Relaxed crystal structures

LiBa2ReO6 (Fm-3m), relaxed in r2SCAN+rVV10:
{"group": "Fm-3m", "cell": {"a": 8.08}, "sites": [["Li", "4a", 0, 0, 0], ["Ba", "8c", 0.25, 0.25, 0.25], ["Re", "4b", 0.5, 0.5, 0.5], ["O", "24e", 0.2674, 0, 0]]}

LiBa2TcO6 (Fm-3m), relaxed in r2SCAN+rVV10:
{"group": "Fm-3m", "cell": {"a": 8.047}, "sites": [["Li", "4a", 0, 0, 0], ["Ba", "8c", 0.25, 0.25, 0.25], ["Tc", "4b", 0.5, 0.5, 0.5], ["O", "24e", 0.2668, 0, 0]]}

Ba2CdTeO6 (Fm-3m), relaxed in r2SCAN+rVV10:
{"group": "Fm-3m", "cell": {"a": 8.338}, "sites": [["Cd", "4a", 0, 0, 0], ["Ba", "8c", 0.25, 0.25, 0.25], ["Te", "4b", 0.5, 0.5, 0.5], ["O", "24e", 0.2689, 0, 0]]}

Ba2InSbO6 (Fm-3m), relaxed in r2SCAN+rVV10:
{"group": "Fm-3m", "cell": {"a": 8.263}, "sites": [["In", "4a", 0, 0, 0], ["Ba", "8c", 0.25, 0.25, 0.25], ["Sb", "4b", 0.5, 0.5, 0.5], ["O", "24e", 0.2597, 0, 0]]}

Ba2BiScO6 (Fm-3m), relaxed in r2SCAN+rVV10:
{"group": "Fm-3m", "cell": {"a": 8.355}, "sites": [["Sc", "4a", 0, 0, 0], ["Ba", "8c", 0.25, 0.25, 0.25], ["Bi", "4b", 0.5, 0.5, 0.5], ["O", "24e", 0.25, 0, 0]]}

Ba2ZnUO6 (Fm-3m), relaxed in r2SCAN+rVV10:
{"group": "Fm-3m", "cell": {"a": 8.364}, "sites": [["Zn", "4a", 0, 0, 0], ["Ba", "8c", 0.25, 0.25, 0.25], ["U", "4b", 0.5, 0.5, 0.5], ["O", "24e", 0.2517, 0, 0]]}

Ba2MgPoO6 (Fm-3m), relaxed in r2SCAN+rVV10:
{"group": "Fm-3m", "cell": {"a": 8.262}, "sites": [["Mg", "4a", 0, 0, 0], ["Ba", "8c", 0.25, 0.25, 0.25], ["Po", "4b", 0.5, 0.5, 0.5], ["O", "24e", 0.2534, 0, 0]]}

Ba2MgSeO6 (Fm-3m), relaxed in r2SCAN+rVV10:
{"group": "Fm-3m", "cell": {"a": 7.938}, "sites": [["Mg", "4a", 0, 0, 0], ["Ba", "8c", 0.25, 0.25, 0.25], ["Se", "4b", 0.5, 0.5, 0.5], ["O", "24e", 0.2696, 0, 0]]}

Ba2BiAlO6 (Fm-3m), relaxed in r2SCAN+rVV10:
{"group": "Fm-3m", "cell": {"a": 8.1}, "sites": [["Al", "4a", 0, 0, 0], ["Ba", "8c", 0.25, 0.25, 0.25], ["Bi", "4b", 0.5, 0.5, 0.5], ["O", "24e", 0.2402, 0, 0]]}

Ba2GaSbO6 (Fm-3m), relaxed in r2SCAN+rVV10:
{"group": "Fm-3m", "cell": {"a": 8.033}, "sites": [["Ga", "4a", 0, 0, 0], ["Ba", "8c", 0.25, 0.25, 0.25], ["Sb", "4b", 0.5, 0.5, 0.5], ["O", "24e", 0.2511, 0, 0]]}

Ba2AuScO6 (Fm-3m), relaxed in r2SCAN:
{"group": "Fm-3m", "cell": {"a": 8.188}, "sites": [["Sc", "4a", 0, 0, 0], ["Ba", "8c", 0.25, 0.25, 0.25], ["Au", "4b", 0.5, 0.5, 0.5], ["O", "24e", 0.2551, 0, 0]]}

LiBa2NpO6 (Fm-3m), relaxed in r2SCAN+rVV10:
{"group": "Fm-3m", "cell": {"a": 8.323}, "sites": [["Li", "4a", 0, 0, 0], ["Ba", "8c", 0.25, 0.25, 0.25], ["Np", "4b", 0.5, 0.5, 0.5], ["O", "24e", 0.2588, 0, 0]]}
